Relaxed point defects in YCuZr2O6 (R-3m)

Each is one defect in a periodic cell, named by the atoms that it adds and removes. Nearby atoms may have rearranged, and its site needn't be the most stable one. Unless it was free, the lattice is the bulk crystal's, which may come from another functional.

Zr in place of one O atom (Cu9O53Y9Zr19, charge +3, atomic moments summing to 0.6 μB), loosely relaxed in r2SCAN:
90
Lattice="-10.6953 0 0 -5.3476 9.2624 0 -1.7825 -1.0292 -11.7437" pbc="T T T"
Y -12.463 5.176 -11.677
Y -14.246 8.236 -11.654
Y -8.917 5.216 -11.602
O -3.599 -0.041 -10.787
O -12.453 3.099 -10.798
O -8.936 3.094 -10.842
O -5.382 3.147 -10.827
O -6.935 -0.078 -10.708
O -10.869 -0.05 -10.697
O -14.272 6.135 -10.693
O -10.721 6.334 -10.694
O -7.101 6.312 -10.718
O -3.587 2.128 -9.374
O -7.14 2.036 -9.293
O -14.259 8.29 -9.295
O -10.702 2.05 -9.204
O -8.902 5.179 -9.205
O -12.389 5.087 -9.144
O -5.441 5.105 -9.122
Zr -3.575 0.161 -8.767
Zr -8.913 2.972 -8.849
Zr -5.36 3.068 -8.775
O -7.315 8.158 -8.779
Zr -10.717 -0.034 -8.701
Zr -7.1 -0.041 -8.701
Zr -12.522 3.049 -8.74
Zr -10.722 6.115 -8.655
Zr -7.1 6.14 -8.663
Zr -14.27 6.179 -8.682
O -10.498 8.133 -8.695
O -8.886 0.984 -7.707
O -12.567 1.158 -7.698
O -5.323 1.172 -7.713
O -14.276 4.085 -7.735
O -15.928 7.196 -7.695
O -12.603 7.17 -7.701
O -7.344 3.969 -7.463
O -10.389 4.038 -7.429
Zr -8.851 4.258 -6.015
Cu -8.91 1.069 -5.905
Cu -5.302 1.334 -5.899
Cu -12.536 1.353 -5.885
Cu -14.25 4.106 -5.904
Cu -8.795 6.808 -5.938
Cu -12.567 7.076 -5.89
Cu -5.305 7.122 -5.884
Cu -11.744 3.933 -5.833
Cu -6.011 3.899 -5.83
O -7.469 3.948 -4.467
O -10.246 3.996 -4.472
O -8.926 7.485 -4.187
O -8.935 1.11 -4.101
O -5.282 1.134 -4.098
O -1.816 1.074 -4.086
O -3.622 4.242 -4.073
O -12.566 7.243 -4.09
O -5.283 7.285 -4.085
Zr -10.68 2.086 -3.077
Zr -3.562 2.134 -3.1
Zr -10.67 8.28 -3.092
Zr -7.167 8.263 -3.139
Zr -7.139 2.074 -3.024
Zr -8.92 5.155 -2.954
Zr -12.569 5.278 -3.036
Zr -5.295 5.26 -3.015
Zr -14.25 8.323 -3.048
O -7.156 6.123 -2.823
O -12.38 3.238 -2.729
O -10.686 6.14 -2.738
O -10.709 0.06 -2.555
O -7.102 0.062 -2.65
O -5.457 3.214 -2.594
O -3.576 0.083 -2.503
O -8.889 3.137 -2.422
O -14.282 6.253 -2.447
O -3.543 2.186 -1.081
O -7.137 8.133 -1.094
O -10.75 2.103 -1.024
O -12.456 5.223 -0.987
O -5.413 5.247 -0.964
O -10.742 8.198 -1.038
O -14.205 8.325 -0.996
O -7.108 1.998 -0.927
O -8.895 5.258 -0.929
Y -10.732 0.014 -0.178
Y -3.549 0.015 -0.21
Y -5.347 3.128 -0.06
Y -8.936 3.088 -0.047
Y -12.476 3.157 -0.033
Y -14.283 6.233 -0.018

Zr in place of one O atom (Cu9O53Y9Zr19, charge +1, atomic moments summing to 0.7 μB), loosely relaxed in r2SCAN:
90
Lattice="-10.6953 0 0 -5.3476 9.2624 0 -1.7825 -1.0292 -11.7437" pbc="T T T"
Y -8.903 -1.015 -11.712
Y -10.724 2.106 -11.731
Y -16.052 5.175 -11.713
Y -10.695 8.219 -11.545
O -5.353 3.068 -10.835
O -12.526 3.19 -10.796
O -8.921 3.238 -10.808
O -7.241 6.211 -10.799
O -10.779 -0.009 -10.748
O -7.108 0.046 -10.681
O -3.545 0.058 -10.725
O -10.702 6.112 -10.71
O -14.154 6.17 -10.728
O -10.716 2.106 -9.306
O -3.572 2.139 -9.262
O -5.357 5.173 -9.3
O -14.295 8.298 -9.261
O -7.179 2.153 -9.235
O -10.629 8.252 -9.14
O -7.222 8.261 -9.052
O -12.458 5.119 -8.944
Zr -12.521 3.09 -8.766
Zr -8.949 3.056 -8.825
Zr -5.352 3.111 -8.756
O -8.913 5.299 -8.815
Zr -7.006 6.273 -8.752
Zr -10.709 0.023 -8.732
Zr -14.242 6.238 -8.695
Zr -7.144 0.051 -8.649
Zr -3.602 0.173 -8.634
Zr -10.836 6.282 -8.638
O -8.96 1.079 -7.703
O -12.473 1.17 -7.686
O -5.39 1.192 -7.718
O -14.392 4.126 -7.67
O -15.974 7.222 -7.708
O -12.567 7.321 -7.679
O -10.474 3.981 -7.464
O -7.117 4.169 -7.505
Zr -8.821 5.16 -6.524
Cu -9.233 7.702 -6.326
Cu -5.158 0.447 -5.866
Cu -9.051 1.131 -5.876
Cu -12.408 1.154 -5.872
Cu -3.742 4.073 -5.872
Cu -5.421 7.211 -5.896
Cu -11.644 7.545 -5.877
Cu -6.513 3.904 -5.77
Cu -10.921 3.506 -5.749
O -8.817 6.166 -4.831
O -8.976 1.015 -4.072
O -1.661 1.089 -4.058
O -5.454 1.195 -4.056
O -3.615 4.058 -4.072
O -12.569 7.239 -4.114
O -5.345 7.267 -4.086
O -10.804 4.021 -3.999
O -6.996 4.017 -4.016
Zr -10.869 8.315 -3.164
O -3.57 -0.253 -3.085
Zr -3.6 1.995 -3.059
Zr -8.93 5.073 -3.084
Zr -7.015 8.284 -3.059
Zr -10.71 2.068 -2.991
Zr -7.095 2.082 -2.973
Zr -5.347 5.129 -3.008
Zr -12.502 5.16 -3.05
Zr -14.254 8.219 -3.037
O -10.64 6.248 -2.667
O -14.285 6.164 -2.56
O -7.191 6.23 -2.599
O -7.185 0.033 -2.494
O -12.565 3.097 -2.461
O -8.899 3.081 -2.543
O -10.677 -0.004 -2.427
O -5.303 3.106 -2.383
O -3.581 1.835 -1.044
O -10.692 2.103 -0.956
O -8.937 5.146 -1.002
O -12.469 5.221 -1.027
O -5.367 5.209 -0.982
O -10.641 8.346 -1.026
O -7.241 8.337 -1.024
O -7.154 2.076 -0.899
O -14.236 8.214 -0.944
Y -10.672 6.244 -0.17
Y -7.178 6.243 -0.17
Y -1.806 3.096 -0.08
Y -0.037 0.019 -0.039
Y -5.348 3.099 -0.034

Zr in place of one O atom (Cu9O53Y9Zr19, charge +5, atomic moments summing to 0.7 μB), loosely relaxed in r2SCAN:
90
Lattice="-10.6953 0 0 -5.3476 9.2624 0 -1.7825 -1.0292 -11.7437" pbc="T T T"
Y -8.905 -1.022 -11.712
Y -1.811 -1.011 -11.671
Y -7.12 2.08 -11.67
Y -12.44 5.158 -11.598
O -7.007 -0.061 -10.761
O -3.646 0.025 -10.822
O -12.477 3.053 -10.813
O -5.312 3.103 -10.842
O -10.716 0.023 -10.737
O -14.297 6.156 -10.707
O -8.921 3.287 -10.65
O -7.275 6.071 -10.626
O -10.5 6.169 -10.616
O -7.096 2.045 -9.267
O -3.573 2.083 -9.349
O -12.441 5.102 -9.194
O -14.243 8.251 -9.235
O -10.714 2.06 -9.15
O -5.362 5.088 -9.087
O -7.204 8.25 -9.146
O -10.604 8.241 -8.962
Zr -3.575 0.13 -8.774
Zr -12.533 3.04 -8.786
Zr -5.298 3.053 -8.794
Zr -10.694 -0.007 -8.73
Zr -7.1 -0.031 -8.737
Zr -8.904 2.887 -8.684
Zr -14.255 6.17 -8.703
Zr -10.796 6.235 -8.615
Zr -7.011 6.24 -8.645
O -8.86 0.994 -7.686
O -12.554 1.086 -7.698
O -5.31 1.171 -7.677
O -14.214 4.044 -7.693
O -8.875 6.416 -7.68
O -16.026 7.236 -7.7
O -12.518 7.171 -7.683
O -10.346 4.221 -7.551
O -7.494 4.164 -7.585
Cu -11.562 3.631 -5.975
Zr -8.857 4.884 -6.039
Cu -5.385 0.901 -5.873
Cu -8.719 1.072 -5.873
Cu -12.521 1.25 -5.903
Cu -6.802 2.883 -5.939
Cu -14.054 4.046 -5.902
Cu -15.968 7.257 -5.891
Cu -12.3 7.384 -5.86
Cu -9.776 7.799 -5.747
O -8.747 6.479 -4.843
O -10.26 4.02 -4.572
O -7.477 4.108 -4.592
O -8.848 1.04 -4.064
O -1.791 1.105 -4.102
O -3.492 4.197 -4.105
O -5.269 7.247 -4.089
O -5.4 1.012 -4.038
O -12.613 7.324 -4.048
Zr -3.576 2.092 -3.17
Zr -10.64 2.089 -3.072
Zr -5.282 5.222 -3.072
Zr -7.012 8.291 -3.1
Zr -7.146 2.045 -3.009
Zr -8.906 5.124 -3.046
Zr -12.523 5.266 -3.023
Zr -14.27 8.285 -2.985
Zr -10.833 8.292 -3.038
O -10.644 6.188 -2.867
O -3.556 -0.208 -2.762
O -5.443 3.199 -2.836
O -7.145 6.172 -2.671
O -10.694 0.067 -2.599
O -12.346 3.216 -2.648
O -8.88 3.128 -2.488
O -14.273 6.204 -2.462
O -7.154 0.05 -2.4
O -3.612 2.05 -1.186
O -7.066 8.253 -1.061
O -10.669 2.037 -1.008
O -5.354 5.109 -1.031
O -8.967 5.219 -0.975
O -12.405 5.259 -1.001
O -10.69 8.16 -0.973
O -7.06 2.123 -0.926
O -14.322 8.258 -0.917
Y -12.454 3.116 -0.16
Y -7.129 6.185 -0.202
Y -8.885 9.232 -0.159
Y -8.907 3.121 -0.042
Y -3.581 6.185 -0.016

Zr in place of one O atom (Cu9O53Y9Zr19, charge -1, atomic moments summing to 0.7 μB), relaxed in r2SCAN:
90
Lattice="-10.6953 0 0 -5.3476 9.2624 0 -1.7825 -1.0292 -11.7437" pbc="T T T"
Y -10.705 2.003 -11.712
Y -5.38 5.105 -11.73
Y -10.672 8.151 -11.624
O -10.792 -0.137 -10.797
O -7.128 -0.092 -10.761
O -3.547 -0.043 -10.764
O -12.491 3.045 -10.848
O -5.384 2.998 -10.81
O -14.277 6.224 -10.835
O -10.586 6.052 -10.666
O -7.278 6.134 -10.679
O -8.912 3.295 -10.626
O -10.681 1.97 -9.349
O -7.191 1.974 -9.289
O -3.581 2.072 -9.297
O -12.581 5.11 -9.331
O -5.31 5.079 -9.33
O -14.301 8.287 -9.238
O -10.678 8.221 -9.14
O -7.221 8.262 -8.973
Zr -10.742 -0.038 -8.756
Zr -5.403 3.034 -8.763
Zr -12.484 3.091 -8.823
Zr -14.296 6.2 -8.768
Zr -7.136 -0.029 -8.72
Zr -3.651 0.15 -8.665
Zr -8.936 2.93 -8.618
Zr -10.958 6.185 -8.634
Zr -6.939 6.195 -8.643
O -8.947 6.242 -8.048
O -10.676 4.111 -7.877
O -7.211 4.115 -7.852
O -8.959 1.046 -7.663
O -5.408 1.124 -7.719
O -12.409 1.245 -7.702
O -14.274 4.076 -7.716
O -15.951 7.092 -7.714
O -12.624 7.143 -7.733
Cu -2.515 -0.367 -6.114
Zr -9.004 6.675 -6.005
Cu -4.869 0.047 -5.922
Cu -9.04 1.403 -5.854
Cu -12.236 1.738 -5.94
Cu -14.17 3.98 -5.919
Cu -10.307 3.962 -5.941
Cu -7.696 4.051 -5.923
Cu -11.594 7.217 -5.882
Cu -6.246 7.189 -5.883
O -1.702 1.367 -4.176
O -8.912 0.985 -4.076
O -5.477 0.985 -4.13
O -10.739 4.048 -4.071
O -7.085 4.002 -4.11
O -3.554 4.031 -4.111
O -5.277 7.061 -4.133
O -12.569 7.187 -4.117
O -8.93 6.869 -4.012
Zr -7.109 8.042 -3.17
Zr -10.75 8.218 -3.16
Zr -7.096 1.988 -3.061
Zr -3.555 1.987 -3.075
Zr -5.322 5.052 -3.074
Zr -14.285 8.129 -3.099
Zr -10.714 2.015 -3.038
Zr -8.961 4.997 -2.999
Zr -12.49 5.108 -3.002
O -3.49 -0.085 -2.905
O -10.782 -0.072 -2.635
O -7.161 -0.064 -2.48
O -8.905 3 -2.521
O -5.323 3.018 -2.515
O -14.267 6.086 -2.519
O -10.75 6.106 -2.504
O -7.101 6.065 -2.529
O -12.515 3.093 -2.405
O -7.218 8.196 -1.056
O -3.596 1.879 -1.009
O -10.687 1.988 -0.984
O -8.934 5.074 -0.965
O -5.337 5.074 -0.987
O -14.345 8.157 -1.027
O -10.589 8.237 -1.039
O -7.135 2.056 -0.937
O -12.512 5.149 -0.918
Y -7.135 6.146 -0.174
Y -1.808 3.028 -0.065
Y -10.708 6.167 -0.054
Y -12.491 9.221 -0.101
Y -5.421 9.197 -0.106
Y -5.352 3.029 -0.011

Zr in place of one O atom (Cu9O53Y9Zr19, charge -3, atomic moments summing to 0.7 μB), loosely relaxed in r2SCAN:
90
Lattice="-10.6953 0 0 -5.3476 9.2624 0 -1.7825 -1.0292 -11.7437" pbc="T T T"
Y -14.188 8.222 -11.711
Y -5.241 -1.01 -11.632
Y -5.344 5.179 -11.611
O -10.845 -0.127 -10.808
O -7.003 -0.02 -10.799
O -5.166 3.028 -10.762
O -12.465 3.089 -10.781
O -8.852 3.311 -10.77
O -3.477 0.195 -10.748
O -14.106 6.124 -10.69
O -10.719 6.107 -10.725
O -7.319 6.225 -10.73
O -10.514 1.954 -9.454
O -7.105 2.084 -9.409
O -5.447 5.184 -9.382
O -14.271 8.343 -9.371
O -10.522 8.284 -9.164
O -7.33 8.165 -8.997
Zr -10.759 -0.119 -8.765
O -3.425 2.255 -8.845
Zr -8.81 3.037 -8.75
O -12.474 4.982 -8.764
Zr -7.092 0.06 -8.741
Zr -12.171 2.921 -8.71
Zr -5.323 3.112 -8.699
Zr -14.298 6.251 -8.65
Zr -7.066 6.166 -8.601
Zr -10.914 6.35 -8.624
Zr -3.544 0.24 -8.505
O -9.048 5.289 -8.539
O -15.974 7.225 -7.799
O -12.617 7.378 -7.805
O -12.195 1.058 -7.708
O -8.754 1.055 -7.718
O -5.45 1.153 -7.736
O -7.064 3.96 -7.695
O -4.109 4.481 -7.515
O -10.464 3.451 -7.42
Zr -9.727 4.936 -6.229
Cu -12.386 5.035 -6.247
Cu -9.018 7.593 -6.218
Cu -2.348 0.337 -5.88
Cu -8.744 1.069 -5.916
Cu -6.984 4.264 -5.874
Cu -6.818 6.819 -5.877
Cu -4.803 0.374 -5.83
Cu -3.863 4.231 -5.778
Cu -11.372 7.16 -5.845
O -10.015 4.017 -4.408
O -5.711 7.058 -4.276
O -8.791 1.035 -4.112
O -1.61 1.039 -4.114
O -5.379 1.266 -4.147
O -12.402 7.403 -4.091
O -7.018 4.106 -4.036
O -3.691 4.073 -3.996
O -8.86 7.062 -3.873
Zr -10.6 2.03 -3.156
Zr -12.585 5.288 -3.235
Zr -7.124 8.234 -3.206
Zr -3.547 2.053 -3.141
Zr -10.582 8.145 -3.131
Zr -6.995 2.09 -2.967
Zr -8.827 5.102 -2.992
Zr -5.368 5.203 -3.039
Zr -14.074 8.361 -3.022
O -12.286 3.247 -2.785
O -14.308 6.316 -2.829
O -3.573 0.05 -2.745
O -10.576 -0.057 -2.591
O -10.737 6.034 -2.613
O -7.033 0.07 -2.427
O -8.797 3.02 -2.433
O -5.319 3.117 -2.378
O -7.092 6.117 -2.376
O -10.675 2.043 -1.095
O -3.439 2.042 -1.087
O -12.615 5.249 -1.086
O -7.184 8.317 -1.08
O -8.944 5.102 -0.952
O -5.201 5.223 -0.96
O -14.176 8.183 -0.95
O -10.575 8.196 -1.027
O -7.053 2.065 -0.817
Y -12.408 3.141 -0.219
Y -0.045 -0.007 -0.125
Y -10.704 6.154 -0.149
Y -7.143 6.233 -0.131
Y -8.88 3.056 -0.018
Y -5.251 3.132 -0.013

Zr in place of one Y atom (Cu9O54Y8Zr19, charge +1), loosely relaxed in r2SCAN:
90
Lattice="-10.6953 0 0 -5.3476 9.2624 0 -1.7825 -1.0292 -11.7437" pbc="T T T"
Y -5.328 -1.028 -11.717
Y -10.705 2.048 -11.717
Y -3.557 2.049 -11.713
Y -8.903 5.166 -11.718
Y -5.352 5.162 -11.713
Y -14.275 8.232 -11.714
O -10.903 -0.118 -10.798
O -3.355 -0.117 -10.793
O -7.126 0.001 -10.787
O -12.478 3.098 -10.785
O -8.913 3.092 -10.789
O -5.343 3.091 -10.781
O -14.251 6.17 -10.783
O -10.702 6.173 -10.785
O -7.128 6.415 -10.793
O -10.677 2.016 -9.294
O -3.581 2.014 -9.286
O -8.863 5.154 -9.294
O -5.394 5.154 -9.287
O -14.288 8.271 -9.295
O -10.662 8.273 -9.29
O -7.128 2.062 -9.249
O -12.477 5.145 -9.195
O -7.131 8.233 -8.878
Zr -10.697 -0.004 -8.709
Zr -7.128 0.009 -8.735
Zr -3.56 -0.003 -8.702
Zr -12.475 3.078 -8.736
Zr -8.904 3.082 -8.736
Zr -5.353 3.083 -8.728
Zr -14.264 6.178 -8.735
Zr -10.688 6.178 -8.738
Zr -7.128 6.177 -8.704
O -8.907 1.028 -7.687
O -5.353 1.031 -7.67
O -12.47 1.168 -7.662
O -14.301 4.093 -7.712
O -10.647 4.093 -7.725
O -7.129 4.113 -7.671
O -15.916 7.138 -7.662
O -9.035 7.128 -7.659
O -12.475 7.254 -7.724
Cu -8.917 1.025 -5.876
Cu -5.362 1.04 -5.854
Cu -12.458 1.099 -5.862
Cu -10.661 4.105 -5.902
Cu -7.129 4.105 -5.854
Cu -3.595 4.102 -5.887
Cu -15.97 7.188 -5.862
Cu -12.477 7.242 -5.901
Cu -8.985 7.159 -5.857
O -8.944 1.016 -4.064
O -1.75 1.007 -4.055
O -10.689 4.119 -4.083
O -3.578 4.114 -4.063
O -12.481 7.214 -4.081
O -5.351 7.251 -4.055
O -5.35 1.044 -4.036
O -7.127 4.113 -4.036
O -8.911 7.21 -4.049
Zr -10.696 2.083 -3.066
Zr -14.242 8.227 -3.067
Zr -7.148 8.229 -3.063
Zr -7.133 2.062 -2.998
Zr -3.564 2.064 -3.001
Zr -12.483 5.145 -3.022
Zr -8.908 5.148 -3.013
Zr -5.348 5.152 -3.001
Zr -10.695 8.244 -3.011
O -10.69 0.005 -2.454
O -7.145 -0.005 -2.511
O -3.553 0 -2.511
O -12.465 3.085 -2.524
O -8.927 3.08 -2.509
O -5.346 3.092 -2.468
O -14.258 6.19 -2.522
O -10.702 6.175 -2.506
O -7.125 6.19 -2.512
O -10.699 1.996 -0.976
O -12.499 5.135 -0.972
O -8.894 5.139 -0.968
O -14.313 8.264 -0.979
O -10.695 8.258 -0.967
O -7.073 8.269 -0.98
O -7.155 2.045 -0.944
O -3.535 2.049 -0.948
O -5.343 5.18 -0.947
Zr -10.694 -0.001 -0.239
Y -5.343 3.091 0.001
Y -10.697 6.176 -0.034

Zr in place of one Cu atom (Cu8O54Y9Zr19, charge +3), loosely relaxed in r2SCAN:
90
Lattice="-10.6953 0 0 -5.3476 9.2624 0 -1.7825 -1.0292 -11.7437" pbc="T T T"
Y -8.884 -0.988 -11.671
Y -12.533 5.161 -11.718
Y -7.151 8.241 -11.616
Y -7.128 2.117 -11.544
O -10.686 0.056 -10.773
O -12.535 3.018 -10.823
O -5.252 3.085 -10.77
O -7.163 6.15 -10.816
O -14.348 6.189 -10.777
O -10.719 6.299 -10.772
O -3.678 0.007 -10.726
O -8.954 3.176 -10.736
O -6.912 0.039 -10.61
O -12.495 5.126 -9.344
O -14.185 8.314 -9.301
O -7.124 8.262 -9.288
O -3.527 2.018 -9.164
O -10.661 2.117 -9.216
O -7.137 2.289 -9.099
O -5.418 5.099 -9.146
O -8.951 5.253 -9.136
Zr -10.635 0.04 -8.751
Zr -12.472 3.079 -8.761
Zr -14.286 6.204 -8.761
Zr -7.108 6.21 -8.759
Zr -3.476 0.014 -8.661
Zr -5.218 3.071 -8.726
Zr -8.978 3.171 -8.699
Zr -10.811 6.12 -8.748
O -10.539 8.149 -8.712
Zr -7.081 0.018 -8.62
O -15.923 7.294 -7.824
O -12.397 1.029 -7.681
O -8.872 1.034 -7.665
O -14.202 4.147 -7.715
O -10.776 4.16 -7.655
O -12.618 7.141 -7.684
O -5.382 1.168 -7.627
O -7.316 4.614 -7.177
O -8.259 7.217 -7.208
Cu -15.767 7.213 -6.032
Cu -12.447 1.141 -5.878
Cu -8.73 1.123 -5.864
Cu -14.182 4.164 -5.903
Cu -12.697 7.203 -5.874
Cu -5.555 1.199 -5.841
Cu -7.16 3.135 -5.848
Cu -10.788 4.086 -5.845
Zr -7.644 6.122 -5.658
O -6.007 6.849 -4.511
O -7.434 4.411 -4.328
O -8.833 6.982 -4.25
O -5.402 0.964 -4.064
O -8.816 1.079 -4.057
O -1.878 1.122 -4.075
O -3.491 4.123 -4.092
O -12.511 7.302 -4.074
O -10.745 4.069 -4.032
Zr -10.748 2.03 -3.07
Zr -3.608 2.107 -3.106
Zr -12.536 5.137 -3.062
Zr -7.16 2.024 -2.961
Zr -5.445 5.173 -3.022
Zr -10.752 8.238 -3.019
Zr -7.197 8.221 -3.043
Zr -14.159 8.319 -2.976
O -10.701 -0.168 -2.93
O -5.477 3.172 -2.854
Zr -9.014 5.114 -2.923
O -14.435 6.282 -2.698
O -3.602 -0.068 -2.604
O -10.735 6.204 -2.58
O -12.496 3.092 -2.479
O -8.905 3.085 -2.469
O -7.103 0.035 -2.416
O -7.184 6.177 -2.39
O -10.71 1.911 -1.066
O -3.723 2.108 -1.09
O -12.56 5.211 -1.051
O -5.346 5.073 -0.983
O -10.723 8.237 -0.964
O -14.286 8.307 -0.96
O -7.074 8.331 -1.023
O -7.027 2.108 -0.907
O -8.996 5.171 -0.9
Y -3.562 0.031 -0.158
Y -1.81 3.065 -0.118
Y -8.915 3.097 -0.03
Y -7.165 6.219 -0.028
Y -3.618 6.192 -0.033

Zr in place of one Cu atom (Cu8O54Y9Zr19, charge +2, atomic moments summing to 0.8 μB), loosely relaxed in r2SCAN:
90
Lattice="-10.6953 0 0 -5.3476 9.2624 0 -1.7825 -1.0292 -11.7437" pbc="T T T"
Y -8.874 -1.015 -11.71
Y -5.409 5.125 -11.662
Y -7.141 2.107 -11.563
Y -7.135 8.223 -11.65
O -10.655 0.013 -10.811
O -12.554 3.018 -10.841
O -7.201 6.126 -10.792
O -14.321 6.157 -10.777
O -10.691 6.205 -10.771
O -3.646 0.021 -10.735
O -5.264 3.032 -10.734
O -8.948 3.165 -10.736
O -6.957 0.063 -10.616
O -10.696 2.072 -9.304
O -12.493 5.107 -9.331
O -14.175 8.259 -9.316
O -7.107 8.256 -9.316
O -5.42 5.083 -9.174
O -3.526 1.997 -9.137
O -7.147 2.289 -9.043
O -8.92 5.186 -8.978
O -10.569 8.1 -8.879
Zr -10.629 0.005 -8.775
Zr -12.488 3.049 -8.774
Zr -10.8 6.079 -8.75
Zr -14.28 6.182 -8.76
Zr -5.215 3.025 -8.683
Zr -9.037 3.072 -8.7
Zr -7.101 6.234 -8.723
Zr -7.084 0.005 -8.619
Zr -3.501 -0.026 -8.643
O -15.916 7.29 -7.811
O -12.373 1.014 -7.683
O -8.935 0.995 -7.71
O -5.342 1.043 -7.667
O -14.215 4.131 -7.726
O -10.814 4.052 -7.661
O -12.59 7.129 -7.676
O -8.354 7.383 -7.252
O -7.086 4.967 -7.008
Cu -15.791 7.389 -6.012
Cu -12.423 1.109 -5.876
Cu -8.56 1.218 -5.886
Cu -5.771 1.286 -5.856
Cu -7.169 3.31 -5.874
Cu -14.156 4.093 -5.92
Cu -12.641 7.201 -5.868
Cu -10.806 4.03 -5.85
Zr -7.66 6.371 -5.634
O -6.029 7.057 -4.478
O -7.474 4.678 -4.355
O -8.919 7.132 -4.163
O -5.349 0.904 -4.063
O -8.851 0.967 -4.055
O -1.86 1.079 -4.067
O -3.424 4.044 -4.121
O -12.462 7.269 -4.069
O -10.768 4.094 -4.039
Zr -7.148 1.939 -3.058
Zr -10.725 2.029 -3.057
Zr -3.63 2.1 -3.108
Zr -12.558 5.127 -3.074
Zr -5.512 5.2 -3.051
O -5.518 3.193 -2.951
Zr -10.689 8.214 -3.019
Zr -14.163 8.296 -2.978
Zr -7.196 8.292 -2.972
Zr -9.027 5.121 -2.95
O -14.477 6.263 -2.855
O -10.696 -0.126 -2.749
O -8.873 3.075 -2.581
O -3.586 -0.016 -2.505
O -12.478 3.057 -2.464
O -10.752 6.175 -2.52
O -7.093 -0.014 -2.421
O -7.192 6.227 -2.366
O -3.753 2.13 -1.084
O -12.63 5.205 -1.061
O -10.666 1.95 -1.046
O -7.023 2.094 -0.962
O -5.328 5.069 -1.013
O -14.264 8.214 -0.953
O -8.98 5.121 -0.924
O -10.687 8.22 -0.942
O -7.1 8.325 -0.949
Y -3.564 0.029 -0.075
Y -1.816 3.055 -0.132
Y -7.158 6.195 -0.058
Y -8.902 3.071 -0.048
Y -10.75 6.158 -0.011
